Relaxed structures: amorphous Al61Mg17P14Si8 oxide

A learned potential made each cell by melting and quenching, and DFT then relaxed it at 0 K.

A cell of the glass, with its volume free (Al23Mg7O60P5Si3), relaxed in r2SCAN+rVV10:
98
Lattice="10.254 0 0 0 10.254 0 0 0 10.254" pbc="T T T"
P 9.073 2.841 0.065
O 1.355 5.193 0.059
O 5.015 2.332 0.155
Al 10.174 9.189 0.233
O 9.029 4.378 0.535
O 1.318 10.095 0.634
P 2.293 4.163 0.718
O 3.409 7.499 0.66
O 3.607 4.828 0.934
O 8.501 8.933 0.865
O 6.325 4.868 0.988
O 9.772 2.026 1.105
O 5.894 7.805 1.131
Al 2.866 9.32 1.066
Mg 1.465 1.543 1.55
Mg 4.818 6.159 1.612
O 3.642 0.694 1.696
Si 4.995 1.66 1.68
Al 7.843 4.766 1.869
O 6.337 0.83 1.984
O 1.638 3.592 1.98
Al 7.384 8.188 1.959
O 8.262 6.541 2.329
O 2.51 8.996 2.732
O 4.753 2.824 2.766
O 9.809 4.915 3.036
O 0.338 7.322 3.167
O 7.391 3.815 3.287
P 9.483 6.37 3.381
Al 0.694 3.582 3.451
O 7.253 8.856 3.542
Al 3.135 0.194 3.61
Al 6.568 0.236 3.624
O 1.833 1.454 3.585
O 5.096 5.537 3.625
Al 5.66 3.82 3.824
O 9.786 2.443 4.061
O 2.997 6.769 4.074
O 4.877 0.259 4.164
Al 1.747 8.221 4.222
O 0.51 9.592 4.592
O 7.66 1.131 4.689
Al 8.123 2.862 4.668
O 1.674 4.296 4.685
P 4.316 6.42 4.697
O 8.779 6.415 4.749
Al 0.535 1.127 4.86
O 5.19 7.678 4.916
O 2.929 9.378 5.088
O 6.148 3.304 5.439
Mg 7.251 7.913 5.383
Al 4.628 9.324 5.519
O 3.574 3.083 5.783
O 1.051 7.429 5.834
P 2.135 3.549 5.939
O 4.295 5.664 5.997
O 8.629 3.831 6.085
O 6.357 9.597 6.133
Al 8.116 0.17 6.205
O 1.283 2.329 6.195
Al 8.719 5.544 6.335
Al 0.217 9.036 6.279
O 9.829 0.707 6.38
O 8.725 8.729 6.415
Al 5.023 3.07 6.743
O 7.186 6.37 6.754
O 2.057 4.605 7.066
Al 1.273 6.262 7.095
O 4.234 9.516 7.274
O 7.46 1.114 7.547
O 9.898 5.836 7.607
O 1.443 9.394 7.642
Al 5.928 0.17 7.696
O 4.99 1.656 7.779
Mg 8.161 2.895 7.754
Mg 3.907 5.652 7.873
Mg 0.451 1.029 8.131
Si 2.901 9.876 8.141
Si 6.862 6.242 8.343
O 2.418 6.773 8.341
O 2.555 1.193 8.417
O 4.603 3.903 8.41
O 7.094 4.625 8.6
O 5.351 6.743 8.768
O 9.763 2.75 8.94
Al 3.793 2.319 9.038
O 9.433 9.87 9.034
O 6.283 9.338 9.093
O 7.949 7.117 9.199
Al 7.977 8.955 9.363
Mg 9.631 5.983 9.586
O 3.619 9.425 9.602
Al 6.12 3.725 9.888
Al 5.027 8.208 9.85
Al 2.03 6.851 10.029
O 7.576 2.56 10.072
O 2.415 2.904 10.115
O 0.454 7.54 10.231

A cell of the glass, with its volume free (Al24Mg6O63P6Si3), relaxed in r2SCAN+rVV10:
102
Lattice="10.5181 0 0 0 10.5181 0 0 0 10.5181" pbc="T T T"
Mg 1.858 3.437 0.215
O 1.574 9.136 0.196
P 4.713 0.436 0.275
O 5.524 9.678 0.416
P 8.989 0.978 0.498
O 7.062 7.097 0.477
O 10.22 0.091 0.646
Si 6.556 5.53 0.647
Al 3.662 6.007 0.594
Al 1.614 0.388 0.746
O 9.907 7.378 0.776
O 5.512 1.559 0.943
Al 0.382 5.929 0.956
O 3.433 0.195 1.085
O 7.883 0.215 1.229
O 9.262 2.334 1.176
O 2.106 6.269 1.407
O 7.596 4.654 1.451
O 5.189 5.691 1.652
Mg 0.279 8.863 1.762
O 2.278 2.827 1.968
Al 6.525 0.793 2.205
Al 8.25 3.303 2.235
O 10.405 5.124 2.427
O 1.422 0.135 2.514
Mg 3.641 9.536 2.759
O 3.857 7.547 2.935
O 7.343 2.054 3.107
O 5.503 10.226 3.115
Al 2.31 6.667 3.221
Al 5.315 6.664 3.173
Si 2.836 3.392 3.316
O 1.152 8.057 3.289
O 4.552 3.143 3.49
O 2.744 4.954 3.607
O 8.808 3.898 3.792
P 9.703 5.149 3.784
Al 1.083 1.051 3.923
O 6.539 7.662 3.895
O 8.933 6.409 4.035
Al 6.483 9.373 4.292
O 5.279 5.421 4.517
Al 8.218 1.56 4.63
O 10.011 1.578 4.563
O 2.158 2.447 4.55
O 7.81 10.397 4.58
P 5.108 3.877 4.73
O 3.289 9.442 4.74
O 0.215 4.933 4.875
Al 1.484 8.578 4.981
O 2.221 6.867 5.138
O 6.409 3.338 5.248
O 1.016 10.303 5.229
Mg 7.622 6.829 5.345
O 4.021 3.782 5.793
O 5.581 9.178 5.853
Mg 3.559 5.738 5.96
Al 0.8 6.072 6.06
O 0.245 7.857 6.133
P 4.07 9.508 6.06
Al 10.502 0.868 6.163
O 8.2 2.078 6.422
Al 2.347 3.093 6.4
O 4.045 0.404 6.628
O 7.75 5.322 6.698
O 7.969 8.221 6.689
O 1.937 4.812 6.826
Al 7.237 3.523 6.908
O 3.43 8.434 6.913
O 1.013 1.973 7.039
Al 9.599 8.659 7.173
O 9.452 10.445 7.197
O 10.184 5.637 7.459
Al 6.769 9.127 7.643
O 4.351 5.851 7.717
O 6.556 0.418 7.752
Al 4.944 1.464 7.82
O 3.279 2.431 7.837
Al 8.21 1.01 7.889
O 5.756 3.107 7.871
P 8.784 5.248 7.935
O 8.532 3.792 8.274
O 1.662 10.031 8.272
Al 2.01 1.241 8.387
Al 3.926 7.447 8.416
O 5.425 8.368 8.376
Al 4.753 4.446 8.745
Mg 1.579 5.401 8.698
O 2.097 7.352 8.776
O 10.193 8.346 8.844
O 8.429 6.195 9.039
Si 1.271 8.735 9.169
O 7.627 8.865 9.299
O 4.351 0.767 9.363
O 8.654 1.243 9.553
O 6.027 4.895 9.821
O 3.331 4.646 9.923
O 1.639 1.648 10.035
Al 8.747 7.665 9.983
Al 5.997 8.23 10.063
O 0.569 4.8 10.193
O 4.36 7.31 10.205

A cell of the glass, with its volume free (Al23Mg7O60P5Si3), relaxed in r2SCAN+rVV10:
98
Lattice="10.1926 0 0 0 10.1926 0 0 0 10.1926" pbc="T T T"
O 0.321 6.217 0.02
Mg 2.326 0.741 0.145
Mg 6.329 2.65 0.065
P 6.066 6.847 0.249
O 7.503 7.24 0.46
O 9.222 9.077 0.617
O 4.422 3.049 0.713
Al 8.828 3.043 0.858
Mg 5.388 9.883 0.86
O 10.009 1.727 0.967
O 1.901 9.193 1.103
O 9.44 4.506 1.512
P 0.379 5.515 1.479
O 1.7 4.831 1.646
O 5.387 6.424 1.572
O 7.448 2.507 1.78
Al 8.157 8.314 1.825
O 2.571 1.701 1.874
Si 3.998 2.335 2.162
O 6.456 8.957 2.306
P 2.589 8.793 2.394
O 0.071 6.577 2.511
O 4.035 9.315 2.465
O 5.2 1.321 2.552
O 2.63 7.319 2.579
Mg 0.884 1.39 2.787
Mg 3.026 5.492 2.893
O 7.706 6.843 3.036
O 4.038 3.656 3.132
Al 6.021 7.219 3.139
O 9.169 8.832 3.287
Al 7.55 2.009 3.429
O 1.745 9.585 3.492
Al 5.429 9.95 3.631
O 9.277 1.517 3.824
Al 9.226 7.072 3.926
O 7 3.571 4.235
Al 5.33 4.175 4.248
O 5.057 5.925 4.166
O 7.026 0.506 4.303
O 1.584 2.264 4.599
O 2.181 5.025 4.634
Al 8.66 9.895 4.567
O 5.627 8.309 4.685
O 4.25 0.273 4.945
Al 1.618 8.892 5.098
Al 2.698 3.467 5.237
O 0.485 7.485 5.244
O 2.938 7.714 5.201
O 8.859 5.879 5.28
Al 0.055 1.902 5.372
Al 8.068 4.343 5.477
O 4.508 3.409 5.596
Al 4.532 6.977 5.627
O 8.234 8.398 5.636
O 10 0.127 5.757
Al 1.922 6.307 5.781
O 9.181 3.122 6.026
Al 6.601 8.443 6.258
P 3.754 0.132 6.362
O 2.234 9.98 6.391
Al 9.367 7.297 6.601
O 6.038 6.844 6.719
O 3.544 6.018 6.772
O 6.884 4.206 6.857
Al 5.353 2.706 7.011
O 2.233 3.663 6.979
O 4.01 1.409 7.115
O 4.442 9.116 7.096
O 6.749 1.645 7.344
O 0.775 1.746 7.308
O 1.083 6.041 7.449
Al 0.203 10.13 7.573
Mg 8.373 2.814 7.791
Al 6.827 5.701 7.811
O 10.091 8.409 7.779
O 6.911 9.219 7.765
O 8.584 6.12 7.887
P 1.412 2.937 7.996
Al 2.727 6.206 8.284
Si 7.167 0.446 8.388
O 8.825 0.753 8.466
O 5 3.321 8.599
O 0.27 3.767 8.609
Al 10.054 5.515 8.638
O 2.648 7.799 8.927
Al 4.028 8.842 8.883
O 0.902 0.066 9.22
O 2.387 2.547 9.179
O 6.007 5.739 9.377
Si 3.723 3.58 9.517
O 3.097 5.021 9.47
O 8.002 3.394 9.557
O 4.001 0.124 9.74
Mg 0.804 8.286 9.777
O 6.671 0.714 9.892
O 5.286 8.07 9.889
Al 9.591 0.391 10.122

A cell of the glass, with its volume free (Al24Mg6O63P6Si3), relaxed in r2SCAN+rVV10:
102
Lattice="10.6405 0 0 0 10.6405 0 0 0 10.6405" pbc="T T T"
O 10.413 7.683 0.077
Al 3.305 1.755 0.214
O 5.033 5.428 0.234
O 4.778 7.954 0.231
O 0.007 3.073 0.304
Al 1.563 3.886 0.528
O 1.169 5.598 0.452
Al 6.24 9.083 0.54
Si 8.344 0.661 0.641
Al 8.728 8.136 0.584
O 2.238 9.087 0.737
O 7.429 3.802 0.88
O 7.949 9.739 0.869
O 1.898 0.889 1.042
O 7.052 7.543 1.063
Al 5.651 6.501 1.448
Mg 0.008 1.533 1.586
O 5.395 10.015 1.832
P 1.786 10.121 1.754
O 2.55 3.506 1.88
O 8.699 1.367 2.047
O 0.279 9.894 2.043
O 9.178 7.846 2.387
Al 7.612 4.12 2.634
O 6.883 5.729 2.649
O 4.68 7.095 2.748
O 2.587 10.159 2.995
Al 7.65 7.286 3.078
P 5.773 9.888 3.305
O 0.416 1.496 3.415
Al 10.136 8.963 3.398
O 6.442 3.083 3.536
O 9.095 4.011 3.494
O 6.824 8.821 3.5
O 6.467 0.647 3.643
Al 2.614 4.006 3.561
Mg 9.18 1.336 3.99
O 4.007 5.005 3.951
O 1.221 5.046 4.135
P 4.25 6.51 4.102
O 2.914 7.233 4.343
O 4.703 9.724 4.324
O 0.644 8.212 4.446
P 6.443 1.95 4.521
O 9.128 9.968 4.485
O 2.499 2.634 4.616
Al 10.327 4.259 4.67
Mg 2.571 9.434 4.743
Si 1.14 1.818 4.811
O 8.132 6.98 4.755
Al 1.323 6.684 4.96
O 5.228 6.833 5.21
O 5.224 1.912 5.432
O 7.721 1.864 5.364
O 10.542 2.707 5.484
O 1.311 0.441 5.688
O 10.079 5.747 5.698
Mg 5.202 8.654 5.94
P 8.824 6.578 6.018
Al 8.573 9.509 6.093
O 3.441 9.179 6.457
O 1.822 6.85 6.689
O 9.316 7.899 6.683
O 6.964 9.113 6.784
O 5.583 4.051 6.891
Si 5.078 2.532 7.002
O 7.932 5.795 6.957
O 9.296 0.119 7.14
Al 0.453 0.178 7.205
Mg 8.096 1.735 7.442
O 3.618 2.201 7.497
O 1.307 4.06 7.502
Al 2.37 8.382 7.482
Al 6.401 5.331 7.736
O 6.105 1.607 7.928
Al 1.884 5.587 7.912
O 0.909 9.279 7.88
Al 2.143 2.744 8.158
O 0.873 1.469 8.332
O 5.83 6.939 8.375
Mg 10.104 8.194 8.544
Al 6.867 8.464 8.454
O 9.009 2.861 8.807
O 3.373 5.479 8.758
O 0.471 6.385 8.824
O 3.219 8.072 8.978
O 6.874 4.435 9.19
O 8.335 8.169 9.372
Al 10.349 2.017 9.534
Al 4.365 6.674 9.507
O 6.07 9.694 9.48
Al 5.665 0.913 9.575
O 2.389 2.935 9.918
Al 8.42 4.025 10.007
O 3.957 0.263 10.062
P 0.047 6.234 10.301
Al 3.571 9.176 10.27
O 7.189 1.278 10.378
O 9.363 5.478 10.382
O 9.775 0.648 10.463
O 4.933 2.441 10.551
Al 5.867 3.91 10.581

A cell of the glass, with its volume free (Al23Mg7O60P5Si3), relaxed in r2SCAN+rVV10:
98
Lattice="10.3076 0 0 0 10.3076 0 0 0 10.3076" pbc="T T T"
O 1.047 0.772 0.314
O 6.293 2.866 0.29
O 4.745 6.442 0.261
Mg 7.637 6.939 0.567
O 6.592 8.542 0.81
Al 1.972 9.383 0.85
P 6.943 9.98 0.977
Al 2.539 1.929 1.107
Al 0.88 4.627 1.087
O 8.501 10.217 1.307
O 3.169 0.301 1.422
Al 9.942 1.723 1.416
O 1.021 2.903 1.381
O 2.531 5.232 1.38
P 6.212 3.713 1.519
O 4.83 4.33 1.516
O 7.355 4.816 1.5
Al 3.715 6.631 1.585
O 2.97 8.132 1.76
O 0.795 8.85 2.115
O 6.241 0.255 2.238
O 8.629 7.569 2.333
O 8.783 2.55 2.504
O 10.141 5.089 2.474
Al 9.494 9.314 2.454
O 3.318 2.633 2.57
Al 8.597 4.239 2.727
O 6.299 2.951 2.842
Mg 4.379 0.065 2.969
O 10.239 0.665 3.043
Al 3.604 4.402 2.977
O 4.197 6.099 3.23
Mg 7.601 1.188 3.449
Al 2.061 8.355 3.359
O 6.422 7.502 3.539
P 7.883 7.832 3.676
O 8.25 9.338 3.859
Al 0.84 5.317 3.955
O 2.202 4.263 4.138
O 1.266 6.986 4.118
O 7.651 4.603 4.191
O 3.745 8.616 4.158
Al 3.059 2.428 4.337
Al 4.82 7.233 4.442
Si 0.504 0.712 4.592
Al 6.298 3.462 4.649
O 3.864 0.935 4.671
O 4.488 3.681 4.701
O 8.631 7.098 4.804
O 1.321 9.58 4.763
O 1.422 1.99 4.997
O 6.766 1.822 5.122
O 10.087 4.649 5.189
Al 8.566 5.428 5.437
O 9.55 0.749 5.599
Mg 0.685 7.798 5.807
Mg 3.288 9.759 5.775
O 5.787 7.539 5.922
O 3.848 6.006 6.072
Mg 1.223 3.766 6.248
O 6.28 4.215 6.314
O 5.498 9.941 6.441
Al 4.507 4.378 6.536
Al 6.199 1.261 6.673
O 2.528 8.056 6.665
O 1.474 5.797 6.777
P 6 8.595 6.995
O 3.064 3.397 7.117
O 8.281 5.743 7.097
P 2.739 6.584 7.055
Al 9.252 1.038 7.249
O 7.481 8.643 7.328
O 10.029 7.817 7.465
O 7.618 1.276 7.736
O 5.05 1.97 7.807
O 0.106 2.392 7.921
Al 6.905 4.862 7.913
O 2.525 0.914 7.987
Al 8.353 7.248 8.063
Si 3.504 2.2 8.196
O 5.132 8.279 8.201
O 5.108 4.886 8.322
O 10.077 10.184 8.344
O 3.219 6.427 8.492
O 7.863 3.636 8.681
Al 1.014 1.02 8.882
Al 5.084 6.678 8.927
Si 0.011 8.585 8.876
O 6.958 6.431 8.995
Al 9.545 3.486 9.15
Al 7.376 2.002 9.449
O 1.413 8.659 9.625
O 9.058 7.888 9.658
O 3.197 2.714 9.764
O 0.098 4.771 9.864
O 6.693 0.453 10.019
Mg 3.873 4.627 10.013
O 9.069 2.098 10.169

A cell of the glass, with its volume free (Al23Mg6O59P5Si3), relaxed in r2SCAN+rVV10:
96
Lattice="10.3832 0 0 0 10.3832 0 0 0 10.3832" pbc="T T T"
O 5.704 0.281 0.089
O 1.261 1.461 0.153
O 9.791 3.002 0.82
O 5.392 5.45 0.84
Al 4.243 6.954 0.825
O 5.01 2.769 0.903
Mg 1.3 7.935 0.852
O 9.465 0.311 1.089
Al 8.674 4.241 1.208
O 2.62 6.425 1.245
O 2.348 9.594 1.338
O 7.597 9.04 1.491
Al 5.621 1.264 1.586
Al 0.847 2.401 1.618
O 2.219 3.495 1.591
O 9.464 5.692 1.833
O 4.64 8.183 2.007
P 8.386 10.325 2.027
Al 5.471 4.02 2.061
O 7.317 1.093 2.171
O 7.307 3.947 2.278
Al 2.454 5.055 2.314
Al 3.533 9.415 2.567
O 4.483 0.537 2.723
O 0.45 7.701 2.652
P 10.281 6.319 2.995
Mg 6.264 8.36 2.971
O 4.134 4.871 3.056
O 0.449 1.886 3.22
O 1.041 5.342 3.335
O 5.569 2.75 3.455
O 8.784 9.904 3.452
O 6.096 6.527 3.584
Al 7.388 2.844 3.698
O 2.936 9.097 4.147
Al 4.363 1.626 4.181
O 9.38 6.608 4.19
Si 4.803 5.804 4.273
O 2.635 1.709 4.37
Mg 7.629 5.92 4.528
Mg 10.246 8.701 4.535
O 6.216 9.434 4.546
P 1.117 1.466 4.555
O 8.183 4.072 4.688
O 3.546 6.663 4.734
O 7.656 1.533 4.812
O 0.723 0.067 4.914
Al 7.762 10.102 5.037
Si 2.818 8.006 5.301
O 5.493 5.011 5.499
O 0.635 2.442 5.629
O 1.278 7.568 5.661
O 5.048 1.388 5.769
O 8.598 8.734 5.778
Mg 5.198 9.803 6.156
Al 6.67 1.854 6.277
Al 8.586 4.381 6.349
O 10.258 4.892 6.597
O 7.758 5.967 6.606
O 3.633 8.583 6.582
O 7.276 0.313 6.874
Al 0.548 6.518 6.916
Al 0.904 3.453 7.007
O 2.547 4.142 6.973
Al 5.895 5.813 7.031
O 7.516 3.185 7.138
O 6.105 7.615 7.223
Al 8.013 7.808 7.195
O 4.088 6.098 7.48
O 9.806 7.572 7.72
P 2.94 5.201 8.031
Al 4.511 7.992 8.037
O 1.749 6.169 8.164
O 4.977 9.895 8.203
Al 8.243 0.217 8.334
O 5.631 1.933 8.545
O 0.233 2.905 8.454
O 6.064 4.851 8.549
O 9.979 0.152 8.612
Al 0.078 8.829 8.84
O 7.877 8.934 8.766
Al 7.059 3.047 8.87
P 5 0.668 9.176
O 1.761 9.011 9.237
O 8.151 1.705 9.306
O 3.301 4.528 9.319
O 3.535 1.044 9.545
Al 10.005 1.795 9.645
O 4.5 7.554 9.662
Si 6.495 5.463 9.997
Al 2.183 0.003 10.19
O 7.596 4.208 10.173
O 7.358 6.756 10.164
Mg 3.199 2.928 10.354
O 9.926 8.11 10.37
Al 8.208 8.215 10.361
